Relaxed crystal structures

TaRh4Al5 (P4/mmm), relaxed in r2SCAN:
{"group": "P4/mmm", "cell": {"a": 2.954, "c": 15.891}, "sites": [["Ta", "1a", 0, 0, 0], ["Rh", "2g", 0, 0, 0.2163], ["Rh", "2g", 0, 0, 0.4057], ["Al", "1d", 0.5, 0.5, 0.5], ["Al", "2h", 0.5, 0.5, 0.1225], ["Al", "2h", 0.5, 0.5, 0.3104]]}

Ta2Rh5Ge (P4/mmm), relaxed in r2SCAN:
{"group": "P4/mmm", "cell": {"a": 3.93, "c": 7.58}, "sites": [["Ta", "1a", 0, 0, 0], ["Rh", "1c", 0.5, 0.5, 0], ["Rh", "4i", 0, 0.5, 0.2576], ["Ge", "1b", 0, 0, 0.5], ["Ta", "1d", 0.5, 0.5, 0.5]]}

Ta2Rh5Ge (Pbam), relaxed in revTPSS:
{"group": "Pbam", "cell": {"a": 5.448, "b": 10.685, "c": 3.967}, "sites": [["Ta", "4g", 0.1811, 0.1418, 0], ["Rh", "2b", 0, 0, 0.5], ["Rh", "4g", 0.1916, 0.3922, 0], ["Rh", "4h", 0.0628, 0.7457, 0.5], ["Ge", "2d", 0, 0.5, 0.5]]}

Ta15Rh40Ge8 (Cm), relaxed in revTPSS:
{"group": "Cm", "cell": {"a": 10.866, "b": 15.834, "c": 10.637, "beta": 90.25}, "sites": [["Ta", "2a", 0.5889, 0, 0.1425], ["Ta", "2a", 0.4045, 0, 0.8632], ["Ta", "2a", 0.9082, 0, 0.8652], ["Ta", "2a", 0.157, 0, 0.6433], ["Ta", "2a", 0.656, 0, 0.6432], ["Ta", "2a", 0.3346, 0, 0.3598], ["Ta", "2a", 0.8401, 0, 0.3599], ["Ta", "4b", 0.0868, 0.2482, 0.1456], ["Ta", "4b", 0.4092, 0.2531, 0.8653], ["Ta", "4b", 0.1567, 0.2501, 0.6453], ["Ta", "4b", 0.3379, 0.2495, 0.3575], ["Rh", "2a", 0.0947, 0, 0.3957], ["Rh", "2a", 0.5933, 0, 0.3942], ["Rh", "2a", 0.4008, 0, 0.6115], ["Rh", "2a", 0.8991, 0, 0.6122], ["Rh", "2a", 0.1499, 0, 0.8907], ["Rh", "2a", 0.65, 0, 0.8928], ["Rh", "2a", 0.3474, 0, 0.1121], ["Rh", "2a", 0.8426, 0, 0.1127], ["Rh", "4b", 0.093, 0.2509, 0.3965], ["Rh", "4b", 0.4006, 0.2505, 0.6117], ["Rh", "4b", 0.1534, 0.25, 0.8954], ["Rh", "4b", 0.3412, 0.249, 0.1098], ["Rh", "4b", -0.0016, 0.1243, 0.0053], ["Rh", "4b", 0.4963, 0.1255, 0.0021], ["Rh", "4b", 0.2463, 0.1253, 0.5036], ["Rh", "4b", 0.747, 0.125, 0.5027], ["Rh", "4b", 0.0295, 0.1245, 0.7477], ["Rh", "4b", 0.5289, 0.1253, 0.7475], ["Rh", "4b", 0.465, 0.1242, 0.2569], ["Rh", "4b", 0.9636, 0.1253, 0.2602], ["Rh", "4b", 0.2138, 0.125, 0.2486], ["Rh", "4b", 0.7143, 0.125, 0.2473], ["Rh", "4b", 0.2799, 0.1255, 0.7592], ["Rh", "4b", 0.7788, 0.1244, 0.7573], ["Ge", "4b", -0.0029, 0.1248, 0.5023], ["Ge", "4b", 0.4955, 0.125, 0.5025], ["Ge", "4b", 0.241, 0.1219, 0.007], ["Ge", "4b", 0.7476, 0.1244, 0.0037]]}

TaRhAl (Pnma), relaxed in r2SCAN:
{"group": "Pnma", "cell": {"a": 6.345, "b": 3.984, "c": 7.358}, "sites": [["Ta", "4c", 0.014, 0.25, 0.2031], ["Rh", "4c", 0.1471, 0.25, 0.5725], ["Al", "4c", 0.2639, 0.25, 0.894]]}

Ta2Rh5Ga (Pbam), relaxed in r2SCAN:
{"group": "Pbam", "cell": {"a": 5.444, "b": 10.688, "c": 4}, "sites": [["Ta", "4g", 0.1855, 0.14, 0], ["Rh", "2b", 0, 0, 0.5], ["Rh", "4g", 0.1979, 0.3899, 0], ["Rh", "4h", 0.0648, 0.7445, 0.5], ["Ga", "2d", 0, 0.5, 0.5]]}

TaRh (Pmma), relaxed in r2SCAN:
{"group": "Pmma", "cell": {"a": 13.7, "b": 2.848, "c": 4.81}, "sites": [["Ta", "2e", 0.25, 0, 0.56], ["Ta", "4i", 0.0856, 0, 0.1765], ["Rh", "2f", 0.25, 0.5, 0.044], ["Rh", "4j", 0.0818, 0.5, 0.6776]]}
